Relaxed structures: amorphous Si95Al5 oxynitride with 31% N

A learned potential made each cell by melting and quenching, and set its density. DFT then relaxed only the atoms.

A cell of the glass (Al2N16O35Si28), relaxed in r2SCAN:
81
Lattice="10.1558 0 0 0 10.1558 0 0 0 10.1558" pbc="T T T"
O 8.267 7.315 0.024
Si 5.58 4.661 0.144
O 0.325 1.637 0.343
O 9.892 5.105 0.28
Si 5.343 7.869 0.305
Si 8.878 1.919 0.418
O 3.959 8.677 0.401
Si 8.32 4.737 0.729
N 4.952 6.22 0.696
Si 1.667 2.349 0.907
O 2.312 5.741 0.942
O 8.34 0.671 1.326
O 8.553 3.231 1.291
N 5.764 3.679 1.44
Si 0.891 5.127 1.443
Si 7.851 7.46 1.606
N 6.362 8.325 1.617
O 1.303 8.622 1.636
O 2.672 1.357 1.772
Si 3.681 5.882 1.813
Al 2.99 8.784 1.79
O 1.247 3.59 1.869
N 7.921 5.785 2.081
N 8.909 8.412 2.562
Si 0.383 7.866 2.724
N 0.319 6.107 2.75
Si 8.509 10.108 2.826
O 3.866 4.734 2.941
O 3.277 7.177 2.876
O 4.176 9.706 2.905
Si 5.172 3.703 2.96
Si 5.796 9.008 3.053
Si 3.448 1.145 3.229
N 4.843 2.089 3.491
Si 8.964 5.555 3.454
N 6.865 0.068 3.553
O 9.699 0.433 3.784
O 9.194 4.042 3.993
O 5.769 7.75 4.085
O 1.227 8.094 4.131
O 2.333 0.961 4.35
Si 6.192 1.402 4.403
O 6.007 4.218 4.374
Si 2.556 7.215 4.468
O 7.535 2.206 4.842
O 8.438 6.353 4.803
Al 0.73 0.689 5.124
Si 8.852 3.064 5.243
O 2.249 5.878 5.354
N 3.608 8.065 5.515
Si 5.265 7.571 5.61
O 5.336 1.124 5.766
O 10.065 2.182 5.759
Si 6.284 4.52 5.937
O 5.588 6.01 6.116
Si 8.719 5.996 6.39
N 8.179 4.31 6.503
O 6.008 8.7 6.505
N 1.153 9.496 6.484
N 0.082 6.466 6.838
Si 2.713 8.779 6.855
Si 1.736 5.999 6.953
Si 5.167 1.894 7.186
N 6.118 3.315 7.2
Si 0.414 8.162 7.362
O 3.654 2.39 7.506
O 7.73 6.706 7.467
O 2.235 4.65 7.711
O 3.844 9.518 7.749
N 2.031 7.497 7.77
Si 5.455 9.383 7.893
O 5.839 0.79 8.196
Si 7.501 3.578 8.24
O 9.195 8.636 8.17
Si 3.182 3.589 8.523
Si 7.856 7.784 8.683
O 8.302 2.325 9.003
N 6.206 8.328 9.017
O 4.498 4.292 9.122
N 7.199 4.702 9.526
O 2.405 2.901 9.747

A cell of the glass (AlN15O35Si28), relaxed in r2SCAN:
79
Lattice="10.095 0 0 0 10.095 0 0 0 10.095" pbc="T T T"
O 0.862 9.096 0.028
O 5.708 1.773 0.179
Si 5.093 0.212 0.282
O 5.881 4.432 0.484
Si 1.649 4.089 0.625
O 2.59 5.361 0.592
O 3.238 7.803 0.8
N 3.53 0.336 0.893
Si 6.498 5.882 0.948
N 6.352 9.335 0.983
Si 5.608 3.004 1.228
Al 2.215 9.147 1.22
Si 2.946 1.843 1.317
N 8.207 5.656 1.302
N 4.121 2.801 2.132
O 5.531 6.472 2.121
O 8.494 8.214 2.18
O 1.635 1.475 2.3
O 1.427 3.876 2.251
Si 7.369 9.374 2.332
O 8.066 0.729 2.367
Si 8.965 6.677 2.476
O 0.508 6.545 2.584
N 6.494 2.995 2.726
O 9.29 2.854 2.785
O 1.584 8.868 2.83
Si 7.891 2.133 3.138
Si 0.763 2.628 3.09
Si 4.722 6.355 3.546
Si 4.971 3.245 3.575
Si 1.503 7.464 3.575
O 6.581 9.257 3.756
O 4.595 4.785 3.88
O 8.4 6.338 3.963
N 3.249 7.188 4.056
O 5.803 6.94 4.638
O 7.792 1.868 4.723
O 0.795 2.454 4.752
O 4.867 2.547 5.048
N 0.482 7.462 5.103
Si 6.412 8.387 5.11
Si 8.921 6.868 5.401
O 1.078 0.062 5.569
Si 3.741 7.686 5.71
N 7.972 8.277 5.944
N 5.032 8.846 6.049
Si 0.66 1.514 6.123
Si 1.06 8.665 6.152
Si 7.685 1.771 6.309
O 8.572 5.572 6.387
O 3.794 6.247 6.421
O 2.575 8.446 6.555
Si 5.063 2.797 6.673
O 6.785 0.427 6.823
N 9.151 1.043 6.823
N 6.828 3.149 6.875
Si 8.441 9.475 7.178
O 1.641 2.153 7.282
Si 7.454 4.756 7.307
O 6.092 5.601 7.314
Si 5.157 10.031 7.317
N 4.308 1.424 7.464
O 0.058 8.675 7.529
N 3.997 3.836 7.551
Si 4.503 5.468 7.612
Si 3.001 2.503 8.189
O 7.939 9.039 8.672
O 8.126 4.67 8.779
O 1.812 7.049 8.758
N 5.287 9.403 8.876
O 4.252 6.232 8.985
Si 0.518 7.965 9.075
O 9.461 6.889 9.389
Si 6.63 8.563 9.57
Si 2.977 6.668 9.846
O 6.6 6.965 9.813
N 2.48 2.733 9.922
Si 9.051 5.397 9.895
O 0.231 4.42 10.029

A cell of the glass (Al2N16O35Si28), relaxed in r2SCAN:
81
Lattice="10.1558 0 0 0 10.1558 0 0 0 10.1558" pbc="T T T"
O 1.064 6.801 0.037
Si 7.449 5.369 0.265
Si 7.29 8.502 0.426
N 7.318 3.635 0.637
N 8.101 6.968 0.732
Si 2.915 3.177 0.92
N 1.949 4.576 0.99
O 8.413 9.604 0.956
Si 5.886 2.706 1.055
O 4.473 3.547 1.248
O 5.907 8.634 1.28
Si 2.51 0.37 1.517
Al 1.721 7.654 1.562
O 3.42 7.735 1.685
O 1.13 9.41 1.742
N 2.046 1.989 1.885
Si 9.585 9.805 2.048
Si 4.62 8.632 2.287
N 3.899 0.06 2.475
O 9.686 1.198 2.469
O 5.953 1.941 2.502
Si 1.407 4.959 2.605
N 0.808 6.543 2.692
Si 0.731 2.182 2.994
O 0.35 3.766 3.027
O 9.328 8.714 3.192
Si 4.746 1.285 3.401
O 2.766 4.756 3.502
Si 10.019 7.387 3.838
O 5.085 8.17 3.795
O 3.74 2.362 4.082
O 8.809 6.494 4.421
O 1.09 1.634 4.485
O 5.434 0.466 4.598
Si 3.34 3.817 4.699
O 0.864 7.96 4.974
Si 4.947 9.16 5.099
O 4.791 4.374 5.196
N 3.329 9.133 5.689
N 2.013 3.754 5.857
Si 8.584 5.931 5.926
Si 1.065 2.264 6.003
Si 2.083 7.963 6.033
N 7.629 4.559 6.075
O 9.598 2.581 6.236
Si 5.96 4.127 6.294
O 2.457 6.386 6.301
O 10.086 5.551 6.417
O 5.942 8.881 6.362
O 6.49 2.552 6.455
Si 8.096 3.014 6.735
Si 1.468 5.147 6.702
O 7.786 7.061 6.771
O 9.046 9.487 7.026
Si 2.803 10.076 7.102
N 1.806 1.33 7.226
N 1.674 8.792 7.464
O 5.289 4.85 7.601
Si 8.129 8.319 7.725
Si 5.436 8.946 7.925
N 4.328 0.149 7.993
O 4.709 7.499 8.123
Si 0.158 9.182 8.103
O 8.143 2.799 8.332
O 1.42 4.896 8.324
Si 4.917 6 8.674
N 9.467 7.796 8.663
N 6.898 8.808 8.862
Al 1.278 1.481 9.138
O 0.194 0.13 9.231
Si 4.036 1.107 9.399
O 3.527 5.759 9.429
O 3.033 2.597 9.491
N 8.96 5.073 9.584
Si 8.831 3.367 9.673
Si 2.003 5.457 9.708
O 6.043 5.875 9.818
Si 9.484 6.659 9.848
O 0.096 2.652 9.862
N 2.746 0.256 10.054
O 5.451 1.577 10.07

A cell of the glass (AlN15O35Si28), relaxed in r2SCAN:
79
Lattice="10.095 0 0 0 10.095 0 0 0 10.095" pbc="T T T"
Si 6.943 7.171 0.141
O 2.816 9.649 0.126
N 3.334 2.84 0.238
O 0.239 0.433 0.293
Si 6.223 9.99 0.304
Si 9.932 7.411 0.666
O 6.425 3.591 1.101
N 7.609 0.183 1.344
Si 0.235 4.345 1.304
O 0.265 5.981 1.342
N 5.087 0.113 1.591
Si 9.352 0.06 1.567
Si 3.38 9.937 1.627
O 6.883 7.099 1.766
O 8.941 3.743 1.91
Si 2.829 2.724 1.963
N 9.759 8.512 2.008
O 1.515 3.697 2.063
O 2.569 1.14 2.151
Si 7.383 3.547 2.425
Si 6.435 0.603 2.585
O 2.932 8.71 2.598
O 9.746 0.997 2.862
N 6.974 2.116 3.285
O 7.001 4.846 3.296
Si 7.015 6.464 3.252
O 3.643 3.028 3.375
Si 9.629 8.012 3.69
O 8.524 6.842 3.776
Si 2.387 8.705 4.142
N 6.04 10.088 4.131
N 5.823 7.024 4.312
Si 0.038 0.53 4.381
N 1.09 7.544 4.363
O 1.547 10.075 4.39
N 9.058 9.312 4.742
Si 5.424 8.652 4.814
Si 6.474 1.515 4.859
Si 3.75 2.884 5.03
O 3.787 8.722 5.013
O 0.152 5.176 5.202
O 5.281 2.418 5.4
O 10.056 1.728 5.513
O 2.81 1.702 5.734
O 3.473 4.233 5.786
Si 0.997 6.529 5.751
Si 6.262 6.705 6.017
N 7.589 1.104 6.13
O 7.496 5.616 6.085
Si 7.964 9.408 6.134
N 6.538 8.449 6.199
Si 9.057 5.335 6.303
O 2.395 6.593 6.439
Si 8.937 2.003 6.645
O 9.084 3.754 6.995
Al 3.552 5.448 7.026
O 5.122 6.194 6.969
N 9.821 6.647 7.057
Si 2.507 1.476 7.311
O 8.811 9.083 7.52
O 1.651 0.209 7.949
O 1.743 2.781 7.894
O 3.95 1.483 8.019
O 9.22 1.818 8.244
Si 9.458 7.781 8.299
O 2.941 4.966 8.611
Si 9.364 3.371 8.741
O 5.463 3.538 8.762
Si 2.203 3.691 9.191
Si 4.652 2.214 9.26
O 8.035 4.07 9.267
N 0.69 8.125 9.38
O 5.898 1.168 9.476
Si 1.369 9.689 9.463
N 0.529 3.874 9.749
Si 6.5 4.286 9.728
O 6.171 5.854 9.716
N 8.551 7.208 9.694
O 6.192 8.527 9.72

A cell of the glass (Al2N16O35Si28), relaxed in r2SCAN:
81
Lattice="10.1558 0 0 0 10.1558 0 0 0 10.1558" pbc="T T T"
Si 6.184 5.34 0.312
N 4.795 6.359 0.475
N 9.417 8.04 0.524
Si 8.494 9.516 0.536
Si 0.7 7.235 0.918
N 2.722 4.482 1.004
O 7.541 5.947 0.969
O 0.286 5.673 1.137
O 3.519 0.382 1.159
O 0.049 3.077 1.159
O 9.112 0.663 1.298
Si 8.772 2.277 1.338
O 5.517 4.216 1.35
N 7.257 8.717 1.449
Si 1.014 4.313 1.648
Si 8.211 7.294 1.564
Si 4.215 5.242 1.675
O 1.256 7.803 2.314
N 5.874 0.864 2.541
Si 4.253 0.249 2.606
O 7.932 2.587 2.725
Si 6.465 9.421 2.741
N 4.834 8.785 2.947
N 8.828 7.071 3.173
O 0.88 4.211 3.261
N 4.421 5.78 3.382
Si 6.558 2.102 3.508
Si 0.229 7.911 3.609
O 3.467 0.977 3.834
O 0.12 9.532 3.849
O 7.034 4.953 3.941
Si 4.738 7.412 3.944
O 7.466 9.41 4.016
N 5.197 3.058 4.089
Si 7.739 6.38 4.345
Si 5.472 4.713 4.407
Si 1.069 3.45 4.69
O 0.497 1.901 4.763
Si 3.829 2.249 4.811
O 2.683 3.373 4.784
N 6.276 7.194 4.771
N 0.94 7.158 4.921
O 7.011 1.54 4.989
Si 0.271 0.318 5.185
Si 7.484 0.067 5.42
O 4.119 7.979 5.437
O 8.566 6.195 5.706
O 8.99 0.151 5.984
N 0.499 4.467 5.967
Si 0.022 6.165 5.963
O 5.341 4.835 6.099
Si 5.65 7.986 6.149
O 1.435 9.835 6.113
O 3.786 1.778 6.398
Al 1.671 8.123 6.375
O 6.425 9.397 6.412
N 0.312 7.058 7.381
O 1.339 2.398 7.517
O 5.556 7.051 7.54
Si 0.583 3.853 7.568
Si 5.463 5.357 7.619
O 2.789 7.41 7.723
Si 2.877 1.874 7.757
O 7.082 2.215 7.863
O 9.218 3.857 8.141
Si 1.486 6.584 8.407
O 4.032 5.351 8.481
N 1.523 4.869 8.612
O 2.95 0.546 8.664
Si 7.754 3.491 8.688
O 3.488 2.96 8.824
N 6.594 4.8 8.8
Al 4.107 7.267 9.118
Si 6.96 1.316 9.247
O 7.839 10.098 9.311
Si 2.952 4.354 9.388
O 4.52 8.856 9.469
O 5.418 1.094 9.603
Si 4.092 0.176 9.782
O 1.834 7.233 9.905
N 7.776 2.58 10.148

A cell of the glass (AlN15O33Si27), relaxed in r2SCAN:
76
Lattice="9.9651 0 0 0 9.9651 0 0 0 9.9651" pbc="T T T"
Si 5.248 2.664 0.045
N 7.012 2.505 0.217
O 3.89 9.606 0.644
N 1.935 7.797 0.79
Si 3.659 8.005 0.933
Si 7.959 1.216 0.961
O 8.167 4.86 1.049
N 4.401 2.568 1.442
O 3.459 5.197 1.381
Si 7.702 8.139 1.476
N 1.102 3.933 1.557
N 9.227 7.292 1.845
O 8.986 2.18 1.877
N 7.687 9.819 2.079
Si 0.925 7.606 2.205
Si 2.231 4.924 2.343
Si 8.283 5.888 2.343
O 4.208 7.705 2.425
N 6.859 6.974 2.486
Si 9.808 3.402 2.613
Si 4.212 2.67 3.002
O 1.569 6.267 2.955
O 1.079 8.833 3.331
Si 5.512 7.624 3.4
N 9.013 4.778 3.501
O 2.864 3.982 3.638
O 3.481 1.394 3.678
O 5.793 9.219 3.801
Si 7.303 9.816 3.847
O 5.445 3.143 3.948
N 0.525 2.723 4.044
N 7.542 1.438 4.659
O 8.089 8.602 4.66
O 5.214 6.873 4.779
Si 1.805 3.499 4.949
Si 1.044 9.278 4.913
Si 9.208 1.943 5.008
Si 6.144 2.446 5.24
O 0.038 0.556 5.331
Si 3.452 1.146 5.276
Si 9.424 4.791 5.288
O 2.552 9.74 5.445
O 0.369 8.003 5.711
O 4.996 1.381 5.814
O 2.607 2.438 5.865
O 8.95 3.292 5.93
N 1.151 4.805 5.909
Si 8.717 7.772 5.935
N 8.389 5.987 6.056
O 6.459 3.756 6.219
Al 4.78 6.943 6.437
O 3.502 5.837 6.776
Si 7.196 5.021 7.008
O 8.18 8.585 7.256
Si 2.055 5.527 7.389
O 6.106 6.156 7.539
O 5.128 8.303 7.543
O 1.54 6.971 7.998
O 7.798 4.525 8.397
O 2.311 9.531 8.672
Si 5.758 7.438 8.765
Si 8.381 8.909 8.841
N 2.293 4.602 8.928
O 4.49 1.547 8.999
Si 1.466 8.175 9.105
O 9.856 8.434 9.212
O 9.71 3.286 9.418
O 5.016 4.189 9.372
O 8.379 0.429 9.53
Si 3.178 0.715 9.551
Si 3.803 5.207 9.746
N 4.419 6.881 9.721
N 7.146 8.03 9.704
O 2.006 1.879 9.812
Si 8.163 3.779 9.772
Si 1.331 3.39 9.854
